ErMoO4 (I41/amd)

This crystal was modelled from GdMoO4 (I41/amd; itself a constructed crystal) by replacing Gd by Er.

Method
We optimised the atoms and lattice with plane-wave PBEsol in our DFT code, keeping the symmetry. For comparison we relaxed it with the machine-learned potential MACE-MPA-0.

Computing times, on virtual CPUs of a shared AMD EPYC server
Method | k-points | One run
PBEsol (our DFT code) | 7×7×7 | 78 s on 2 CPUs
r2SCAN (VASP) | 7×7×7 | not given
r2SCAN+SOC (VASP) | 7×7×7 | not given
MACE-MPA-0 | n/a | under 1 s on 1 CPU
One run is the wall time to compute the 12-atom cell from scratch, at fixed geometry with those k-points, plus any analysis of its bands, orbitals and charges, which differs between methods.

A machine-learned potential finds that this structure, once disturbed, distorts and gains at least 6 meV per atom. PBEsol often misses the gap of magnetic compounds like this one. PBEsol: Without U the 4f levels lie too near the Fermi level. The density of states is a broadened average over interpolated bands, and can be 20% or more from the value at the Fermi level itself. Bulk ErMoO4 was computed with parallel spins. At its relaxed geometry under PBEsol, the lower of two antiparallel starts ends within 15 meV per magnetic atom, so the true order is left open.

Structure
Tetragonal, I41/amd (No. 141, origin choice 1), with a = 7.284 Å, c = 6.487 Å
O 16h (0.311, 0, 0.073)
Mo 4b (0, 0, 1/2)
Er 4a (0, 0, 0)

Properties
Property | PBEsol | MACE-MPA-0
Formation energy (eV/atom) | −2.593 | n/a
Spin moment per atom (μB) | 0.36 | n/a
Volume per atom (Å³) | 14.34 | 14.65
Bulk modulus (GPa) | n/a | 123
Density of states within 0.4 eV of E_F (states/eV per atom) | 1.34 | n/a

It has no band gap in PBEsol, and the states at the Fermi level are mainly Er f. The hybrid HSE06 in our DFT code has no result, as its electronic state failed the program's own checks. The hybrid HISS in our DFT code has no result, as its electronic state failed the program's own checks.

Stability
At 0 K, MACE-MPA-0 finds no imaginary vibration at the zone centre.